Relaxed structures: P4/mmm BaNb4O6(001) on I4/mmm TiAl3(001)

4 cells of BaNb4O6(001) on 5 of TiAl3(001), with [010] along [120]; the film is strained by +2.0% and +2.0% in the plane and −1.4% along its normal. The learned potential PET-MAD placed the film on the substrate, for up to three pairs of terminations. DFT then relaxed up to 6 Å on each side of the interface, with the rest of the substrate held and the rest of the film rigid, and the same atoms of each slab alone.

The interface (45 Al, 8 Ba, 32 Nb, 48 O and 15 Ti atoms), relaxed in r2SCAN+rVV10:
148
Lattice="3.8156 7.6313 0 -7.6313 3.8156 0 0 0 40.32" pbc="T T F"
Al -3.816 1.908 6.687
Al 0 1.908 6.687
Al -5.726 3.818 6.686
Al -1.91 3.818 6.686
Al 1.906 3.818 6.686
Al -3.816 5.724 6.687
Al 0 5.724 6.687
Al -1.91 7.633 6.686
Al 1.906 7.633 6.686
Al -3.816 9.539 6.687
Ti -7.63 3.814 8.726
Ti -3.815 3.814 8.726
Ti 0.001 3.814 8.726
Ti -3.815 7.63 8.726
Ti 0.001 7.63 8.726
Al -1.908 1.907 8.785
Al -5.724 5.723 8.785
Al -1.908 5.723 8.785
Al 1.907 5.723 8.785
Al -1.908 9.539 8.785
Al -3.816 1.907 10.872
Al 0 1.907 10.872
Al -5.724 3.816 10.872
Al -1.909 3.816 10.872
Al 1.907 3.816 10.872
Al -3.816 5.723 10.872
Al 0 5.723 10.872
Al -1.909 7.632 10.872
Al 1.907 7.632 10.872
Al -3.816 9.538 10.872
Al -0.014 0.007 13.005
Ti -1.923 1.913 12.995
Al -3.809 3.829 13.005
Al 0 3.815 13.03
Ti -5.729 5.708 12.995
Ti -1.903 5.738 12.995
Ti 1.923 5.718 12.995
Al -3.823 7.617 13.005
Al 0.013 7.624 13.005
Ti -1.908 9.539 12.991
Al -3.748 1.917 15.076
Al -0.049 1.881 15.091
Al -5.733 3.883 15.076
Al -1.935 3.864 15.091
Al 0.048 5.75 15.091
Al -5.697 7.582 15.091
Al -1.899 7.563 15.076
Al -3.884 9.529 15.076
Al -3.816 5.723 15.196
Al 1.907 7.631 15.196
Al -1.908 9.539 16.715
Ti -0.001 3.815 16.884
Ti -4.085 3.791 17.458
Ti -3.548 7.655 17.458
Ti -0.025 7.899 17.458
Ti -3.792 11.178 17.458
Al -1.679 1.998 17.587
Al -1.818 5.494 17.585
Al 1.679 5.632 17.585
Al -5.816 5.953 17.588
Nb -0.001 3.817 19.309
Nb -1.909 9.539 19.315
O -4.542 3.711 19.445
O -3.089 7.735 19.445
O -0.105 8.358 19.445
O -3.713 10.719 19.445
O -1.131 2.002 19.572
O -1.815 4.944 19.572
O 1.128 5.63 19.572
Nb -3.816 5.723 19.55
O -5.818 6.502 19.571
Nb 1.907 7.631 19.55
Nb -0.978 1.895 21.627
O -2.863 2.858 21.567
Nb -4.742 3.807 21.567
O -6.675 4.769 21.57
Nb -1.92 4.791 21.627
Nb 0.974 5.735 21.627
Nb -5.712 6.655 21.627
O -0.958 6.677 21.569
Nb -2.892 7.639 21.567
O -4.77 8.588 21.57
Nb -0.009 8.556 21.567
Nb -3.808 10.521 21.567
Nb -1.909 9.539 23.549
Nb -0.001 3.815 23.57
Nb -3.817 5.723 23.556
Nb 1.907 7.631 23.556
O -0.974 1.91 23.708
O -4.763 3.798 23.651
O -1.906 4.788 23.708
O 0.973 5.72 23.708
O -5.727 6.657 23.708
O -2.87 7.648 23.651
O -0.018 8.577 23.651
O -3.799 10.5 23.651
Ba -2.863 2.862 25.629
O -0.002 3.815 25.63
Ba -6.678 4.769 25.629
O -3.817 5.723 25.63
Ba -0.955 6.677 25.629
O 1.906 7.631 25.63
Ba -4.771 8.585 25.629
O -1.909 9.538 25.63
O -0.955 1.907 27.577
O -4.77 3.815 27.577
O -1.91 4.771 27.575
O 0.953 5.723 27.577
O -5.725 6.678 27.575
O -2.862 7.631 27.577
O -0.002 8.586 27.575
O -3.817 10.494 27.575
Nb -0.002 3.816 27.684
Nb -3.817 5.724 27.684
Nb 1.906 7.631 27.684
Nb -1.909 9.539 27.684
Nb -0.951 1.918 29.664
O -2.865 2.859 29.692
Nb -4.767 3.826 29.664
O -6.681 4.767 29.692
Nb -1.91 4.767 29.664
Nb 0.957 5.734 29.664
Nb -5.726 6.675 29.664
O -0.958 6.675 29.692
Nb -2.859 7.641 29.664
O -4.773 8.583 29.692
Nb -0.003 8.583 29.664
Nb -3.818 10.491 29.664
Nb -0.001 3.816 31.674
Nb -3.817 5.724 31.674
Nb 1.907 7.632 31.674
Nb -1.909 9.54 31.674
O -0.957 1.906 31.782
O -4.773 3.813 31.782
O -1.908 4.772 31.782
O 0.951 5.721 31.782
O -5.724 6.68 31.782
O -2.865 7.629 31.782
O 0 8.588 31.782
O -3.816 10.496 31.782
Ba -2.864 2.866 33.54
Ba -6.679 4.774 33.54
Ba -0.956 6.682 33.54
Ba -4.772 8.589 33.54
O -0.006 3.804 33.682
O -3.822 5.712 33.682
O 1.901 7.62 33.682
O -1.914 9.528 33.682

The strained slab of P4/mmm BaNb4O6(001) alone (8 Ba, 32 Nb and 48 O atoms), relaxed in r2SCAN+rVV10:
88
Lattice="3.8156 7.6313 0 -7.6313 3.8156 0 0 0 28" pbc="T T F"
O -0.959 1.904 6.924
O -4.774 3.812 6.924
O -1.913 4.768 6.924
O 0.949 5.72 6.924
O -5.728 6.675 6.924
O -2.867 7.627 6.924
O -0.005 8.583 6.924
O -3.821 10.491 6.924
Nb -0.003 3.817 7.027
Nb -3.818 5.726 7.028
Nb 1.905 7.632 7.028
Nb -1.91 9.541 7.027
Nb -0.959 1.907 8.956
O -2.866 2.86 9.015
Nb -4.776 3.812 8.956
O -6.681 4.768 9.015
Nb -1.909 4.766 8.956
Nb 0.947 5.72 8.956
Nb -5.728 6.676 8.956
O -0.958 6.676 9.015
Nb -2.867 7.63 8.956
O -4.774 8.584 9.015
Nb -0.004 8.584 8.956
Nb -3.817 10.49 8.956
Nb -0.004 3.814 10.99
Nb -3.82 5.722 10.991
Nb 1.904 7.63 10.991
Nb -1.912 9.538 10.99
O -0.958 1.906 11.08
O -4.773 3.814 11.08
O -1.913 4.768 11.08
O 0.95 5.722 11.08
O -5.728 6.676 11.08
O -2.866 7.629 11.08
O -0.004 8.584 11.08
O -3.821 10.492 11.08
Ba -2.867 2.861 13.024
O -0.006 3.814 13.025
Ba -6.682 4.769 13.024
O -3.821 5.722 13.025
Ba -0.959 6.677 13.024
O 1.902 7.63 13.025
Ba -4.774 8.585 13.024
O -1.913 9.538 13.025
O -0.959 1.907 14.971
O -4.774 3.815 14.971
O -1.913 4.77 14.97
O 0.949 5.723 14.971
O -5.729 6.678 14.97
O -2.866 7.63 14.971
O -0.006 8.586 14.97
O -3.821 10.494 14.97
Nb -0.006 3.815 15.078
Nb -3.821 5.723 15.078
Nb 1.902 7.631 15.078
Nb -1.913 9.539 15.078
Nb -0.955 1.917 17.058
O -2.869 2.859 17.087
Nb -4.771 3.825 17.058
O -6.685 4.767 17.087
Nb -1.914 4.767 17.058
Nb 0.953 5.733 17.058
Nb -5.73 6.675 17.058
O -0.961 6.675 17.087
Nb -2.863 7.641 17.058
O -4.777 8.583 17.087
Nb -0.006 8.583 17.058
Nb -3.822 10.491 17.058
Nb -0.005 3.816 19.069
Nb -3.821 5.724 19.069
Nb 1.903 7.631 19.069
Nb -1.913 9.539 19.069
O -0.961 1.905 19.176
O -4.777 3.813 19.176
O -1.912 4.772 19.176
O 0.947 5.721 19.176
O -5.728 6.68 19.176
O -2.869 7.629 19.176
O -0.004 8.588 19.176
O -3.82 10.495 19.176
Ba -2.868 2.865 20.934
Ba -6.683 4.773 20.934
Ba -0.96 6.681 20.934
Ba -4.775 8.589 20.934
O -0.01 3.804 21.077
O -3.826 5.712 21.077
O 1.898 7.62 21.077
O -1.918 9.528 21.077

The interface (45 Al, 8 Ba, 32 Nb, 48 O and 15 Ti atoms), relaxed in r2SCAN+rVV10:
148
Lattice="3.8156 7.6313 0 -7.6313 3.8156 0 0 0 40.32" pbc="T T F"
Al -3.818 3.811 6.768
Al -0.002 3.811 6.768
Al -3.818 7.626 6.768
Al -0.002 7.627 6.768
Al 3.814 7.626 6.768
Ti -1.91 1.902 6.873
Ti -5.726 5.718 6.873
Ti -1.91 5.718 6.873
Ti 1.906 5.718 6.873
Ti -1.91 9.534 6.873
Al -3.817 1.909 8.918
Al -0.001 1.909 8.918
Al -5.727 3.814 8.918
Al -1.912 3.814 8.918
Al 1.904 3.814 8.918
Al -3.817 5.724 8.918
Al -0.001 5.724 8.918
Al -1.912 7.63 8.918
Al 1.904 7.63 8.918
Al -3.817 9.54 8.918
Ti 0 0 11.12
Al -1.909 1.908 11.056
Ti -3.816 3.816 11.12
Ti 0 3.816 11.12
Al -5.725 5.723 11.056
Al -1.909 5.723 11.056
Al 1.906 5.723 11.056
Ti -3.816 7.631 11.12
Ti 0 7.631 11.12
Al -1.909 9.539 11.056
Al 0.002 1.916 13.218
Al -5.724 3.815 13.209
Al -1.917 3.818 13.218
Al -3.825 5.737 13.224
Al -0.001 5.723 13.209
Al -5.71 7.64 13.224
Al -1.922 7.622 13.224
Al 1.916 7.628 13.218
Al -3.807 9.525 13.224
Al -0.004 9.531 13.218
Al 0.009 0.022 15.243
Al -3.825 3.793 15.243
Al -0.023 3.825 15.243
Al 0.022 7.622 15.243
Ti -1.999 5.698 15.366
Ti 1.998 5.749 15.366
Ti -5.75 5.814 15.366
Al -3.816 7.631 15.387
Ti -1.883 9.448 15.366
Ti -1.909 1.908 15.681
Al -5.724 3.816 16.972
Al -0.001 5.723 16.971
Al 1.882 4.062 17.523
Al -4.063 5.699 17.524
Al -1.884 7.385 17.524
Al -3.57 9.564 17.523
Al 0.155 1.741 17.562
Al -3.973 2.075 17.562
Al -1.742 3.972 17.562
Al 1.74 7.475 17.562
O 0.124 1.224 19.417
O -3.941 2.592 19.417
O -1.226 3.941 19.417
O 1.815 4.574 19.437
O -4.573 5.63 19.437
O -1.816 6.874 19.437
O 1.224 7.506 19.417
O -3.06 9.633 19.437
Nb -1.909 1.908 19.532
Nb -5.724 3.816 19.566
Nb -0.001 5.724 19.566
Nb -3.817 7.631 19.598
Nb -0.013 0.952 21.52
Nb -3.804 2.864 21.52
O 0.95 2.863 21.54
Nb -0.953 3.803 21.52
O -2.864 4.767 21.538
Nb 1.91 4.785 21.546
Nb -4.785 5.727 21.546
Nb -1.912 6.663 21.546
O 2.862 6.68 21.538
Nb 0.951 7.643 21.52
O -0.952 8.584 21.539
Nb -2.848 9.536 21.546
Nb -1.909 1.908 23.505
Nb -5.724 3.816 23.499
Nb -0.001 5.724 23.499
Nb -3.817 7.631 23.503
O 0.011 0.986 23.601
O -3.828 2.83 23.601
O -0.986 3.827 23.601
O 1.887 4.739 23.619
O -4.739 5.704 23.619
O -1.889 6.709 23.619
O 0.985 7.62 23.601
O -2.893 9.559 23.619
O -1.909 1.908 25.56
Ba 0.953 2.862 25.559
O -5.725 3.816 25.56
Ba -2.862 4.77 25.559
O -0.001 5.723 25.56
Ba 2.861 6.678 25.559
O -3.817 7.631 25.56
Ba -0.955 8.586 25.559
O -0.001 0.956 27.505
O -3.817 2.863 27.505
O -0.954 3.816 27.506
O 1.906 4.771 27.505
O -4.77 5.724 27.506
O -1.909 6.679 27.505
O 0.954 7.631 27.506
O -2.862 9.539 27.506
Nb -1.909 1.909 27.613
Nb -5.725 3.816 27.613
Nb -0.001 5.724 27.613
Nb -3.817 7.632 27.613
Nb -0.002 0.953 29.593
Nb -3.818 2.86 29.593
O 0.951 2.86 29.621
Nb -0.951 3.826 29.593
O -2.865 4.768 29.621
Nb 1.906 4.768 29.593
Nb -4.766 5.734 29.593
Nb -1.91 6.676 29.593
O 2.859 6.676 29.621
Nb 0.957 7.642 29.593
O -0.957 8.584 29.621
Nb -2.859 9.55 29.593
Nb -1.909 1.909 31.604
Nb -5.724 3.817 31.604
Nb -0.001 5.725 31.604
Nb -3.816 7.632 31.604
O 0 0.957 31.711
O -3.816 2.865 31.711
O -0.957 3.814 31.711
O 1.908 4.773 31.711
O -4.772 5.722 31.711
O -1.908 6.681 31.711
O 0.951 7.63 31.711
O -2.864 9.538 31.711
Ba 0.952 2.867 33.469
Ba -2.863 4.774 33.469
Ba 2.86 6.682 33.469
Ba -0.956 8.59 33.469
O -1.914 1.897 33.612
O -5.729 3.805 33.612
O -0.006 5.713 33.612
O -3.822 7.621 33.612

The interface (45 Al, 8 Ba, 32 Nb, 48 O and 15 Ti atoms), relaxed in r2SCAN+rVV10:
148
Lattice="3.8156 7.6313 0 -7.6313 3.8156 0 0 0 43.2" pbc="T T F"
Al -3.818 3.811 7.455
Al -0.002 3.811 7.455
Al -3.818 7.626 7.455
Al -0.002 7.627 7.455
Al 3.814 7.626 7.455
Ti -1.91 1.902 7.559
Ti -5.726 5.718 7.559
Ti -1.91 5.718 7.559
Ti 1.906 5.718 7.559
Ti -1.91 9.534 7.559
Al -3.817 1.909 9.605
Al -0.001 1.909 9.605
Al -5.727 3.814 9.604
Al -1.912 3.814 9.604
Al 1.904 3.814 9.604
Al -3.817 5.724 9.605
Al -0.001 5.724 9.605
Al -1.912 7.63 9.604
Al 1.904 7.63 9.604
Al -3.817 9.54 9.605
Al -1.909 1.908 11.743
Al -5.725 5.723 11.743
Al -1.909 5.723 11.743
Al 1.906 5.723 11.743
Al -1.909 9.539 11.743
Ti 0 0 11.806
Ti -3.816 3.816 11.806
Ti 0 3.816 11.806
Ti -3.816 7.631 11.806
Ti 0 7.631 11.806
Al -3.815 1.907 13.914
Al -0.001 1.906 13.911
Al -5.722 3.815 13.912
Al -1.909 3.815 13.912
Al 1.905 3.816 13.911
Al -3.816 5.726 13.912
Al -0.003 5.725 13.914
Al -1.907 7.633 13.914
Al 1.905 7.629 13.914
Al -3.816 9.54 13.912
Al -3.814 3.819 16.005
Al -0.003 3.814 16.003
Ti -5.724 5.723 16.043
Al -3.82 7.634 16.004
Al -0.002 7.632 16.018
Al -3.814 11.445 16.004
Ti -1.902 1.895 16.063
Ti -1.915 5.736 16.064
Ti 1.893 5.719 16.063
Ti -1.897 9.547 16.064
Al -1.909 3.814 18.04
Al -3.818 9.539 18.041
Al -3.802 1.916 18.114
Al 0.002 1.919 18.107
Al -5.735 3.821 18.114
Al -3.821 5.714 18.111
Al -0.014 5.718 18.121
Al -5.715 7.629 18.104
Al -1.916 7.646 18.117
Al 1.913 7.619 18.117
Ba -5.789 5.833 21.503
O -1.038 1.1 21.611
O -4.871 2.972 21.613
Ba -1.986 3.936 21.564
O 0.916 4.923 21.612
O -2.901 6.76 21.613
Ba -0.066 7.739 21.564
Ba -3.891 9.667 21.564
Nb -1.022 1.083 23.536
O -2.937 2.033 23.498
Nb -4.847 2.982 23.535
O -0.066 2.989 23.495
O -6.754 3.937 23.498
O -3.889 4.883 23.498
Nb 0.891 4.888 23.534
O -1.018 5.833 23.502
Nb -2.932 6.791 23.536
O 1.845 6.802 23.502
O -4.833 7.745 23.494
O -1.985 8.701 23.499
Nb -2.929 2.027 25.607
Nb -0.074 2.975 25.608
Nb -6.748 3.937 25.609
O -1.978 3.935 25.593
Nb -3.886 4.887 25.609
O -5.793 5.843 25.594
Nb -1.024 5.845 25.608
Nb 1.837 6.795 25.607
Nb -4.837 7.751 25.608
O -0.069 7.751 25.591
Nb -1.981 8.698 25.607
O -3.886 9.659 25.594
Nb -1.024 1.073 27.593
Nb -4.84 2.981 27.593
Nb 0.884 4.889 27.593
Nb -2.932 6.797 27.593
O -2.933 2.026 27.701
O -0.069 2.981 27.7
O -6.748 3.934 27.701
O -3.884 4.889 27.7
O -1.025 5.842 27.701
O 1.839 6.796 27.7
O -4.84 7.75 27.701
O -1.977 8.704 27.7
O -1.024 1.073 29.648
O -4.84 2.981 29.648
Ba -1.978 3.935 29.647
O 0.884 4.889 29.648
Ba -5.793 5.843 29.647
O -2.932 6.796 29.648
Ba -0.07 7.751 29.647
Ba -3.885 9.659 29.647
O -2.934 2.025 31.575
O -0.068 2.98 31.575
O -6.749 3.933 31.575
O -3.884 4.888 31.575
O -1.026 5.841 31.575
O 1.84 6.795 31.575
O -4.842 7.749 31.575
O -1.976 8.703 31.575
Nb -1.023 1.074 31.674
Nb -4.838 2.982 31.674
Nb 0.885 4.89 31.674
Nb -2.931 6.798 31.674
O -1.976 3.933 33.625
O -5.792 5.84 33.625
O -0.069 7.748 33.625
O -3.884 9.656 33.625
Nb -2.927 2.024 33.71
Nb -0.073 2.976 33.711
Nb -6.743 3.932 33.71
Nb -3.888 4.884 33.711
Nb -1.019 5.84 33.71
Nb 1.835 6.792 33.711
Nb -4.835 7.748 33.71
Nb -1.98 8.699 33.711
Nb -1.017 1.08 35.62
Nb -4.832 2.987 35.62
Nb 0.891 4.895 35.62
Nb -2.925 6.803 35.62
O -2.931 2.028 35.748
O -0.072 2.978 35.749
O -6.747 3.936 35.748
O -3.888 4.886 35.749
O -1.023 5.844 35.748
O 1.836 6.794 35.749
O -4.839 7.752 35.748
O -1.98 8.701 35.749

The strained slab of P4/mmm BaNb4O6(001) alone (8 Ba, 32 Nb and 48 O atoms), relaxed in r2SCAN+rVV10:
88
Lattice="3.8156 7.6313 0 -7.6313 3.8156 0 0 0 28" pbc="T T F"
O -1.03 1.088 6.904
O -4.836 2.984 6.904
O 0.887 4.892 6.904
O -2.938 6.812 6.904
Ba -1.979 3.935 7.085
Ba -5.794 5.854 7.086
Ba -0.071 7.761 7.086
Ba -3.887 9.658 7.085
O -2.933 2.035 8.83
O -0.071 2.989 8.829
O -6.748 3.942 8.826
O -3.887 4.896 8.827
O -1.025 5.85 8.826
O 1.837 6.804 8.827
O -4.841 7.758 8.829
O -1.979 8.712 8.829
Nb -1.025 1.08 8.903
Nb -4.841 2.989 8.902
Nb 0.882 4.897 8.903
Nb -2.933 6.804 8.903
Nb -2.933 2.034 10.944
Nb -0.071 2.989 10.943
Nb -6.748 3.943 10.943
O -1.979 3.942 10.92
Nb -3.886 4.897 10.943
O -5.795 5.85 10.92
Nb -1.025 5.851 10.943
Nb 1.837 6.805 10.943
Nb -4.841 7.758 10.944
O -0.071 7.758 10.92
Nb -1.979 8.712 10.944
O -3.887 9.666 10.92
Nb -1.025 1.081 12.923
Nb -4.841 2.989 12.923
Nb 0.883 4.897 12.923
Nb -2.933 6.805 12.923
O -2.934 2.034 13.03
O -0.07 2.989 13.029
O -6.749 3.942 13.03
O -3.885 4.896 13.029
O -1.026 5.85 13.03
O 1.838 6.804 13.029
O -4.842 7.757 13.03
O -1.978 8.712 13.029
O -1.025 1.081 14.977
O -4.841 2.989 14.977
Ba -1.979 3.943 14.976
O 0.882 4.896 14.977
Ba -5.794 5.851 14.976
O -2.933 6.804 14.977
Ba -0.071 7.759 14.976
Ba -3.886 9.667 14.976
O -2.935 2.033 16.904
O -0.069 2.988 16.904
O -6.751 3.941 16.904
O -3.885 4.895 16.904
O -1.027 5.849 16.904
O 1.839 6.803 16.904
O -4.843 7.756 16.904
O -1.977 8.711 16.904
Nb -1.024 1.082 17.004
Nb -4.84 2.99 17.004
Nb 0.884 4.897 17.004
Nb -2.932 6.805 17.004
Nb -2.928 2.032 19.039
Nb -0.074 2.984 19.041
Nb -6.744 3.94 19.039
O -1.978 3.94 18.955
Nb -3.889 4.891 19.041
O -5.793 5.848 18.955
Nb -1.02 5.848 19.039
Nb 1.834 6.799 19.041
Nb -4.836 7.755 19.039
O -0.07 7.756 18.955
Nb -1.982 8.707 19.041
O -3.885 9.664 18.955
Nb -1.018 1.087 20.95
Nb -4.833 2.995 20.95
Nb 0.89 4.903 20.95
Nb -2.926 6.811 20.95
O -2.932 2.036 21.077
O -0.073 2.986 21.078
O -6.748 3.944 21.077
O -3.889 4.894 21.078
O -1.024 5.852 21.077
O 1.835 6.801 21.078
O -4.84 7.76 21.077
O -1.981 8.709 21.078
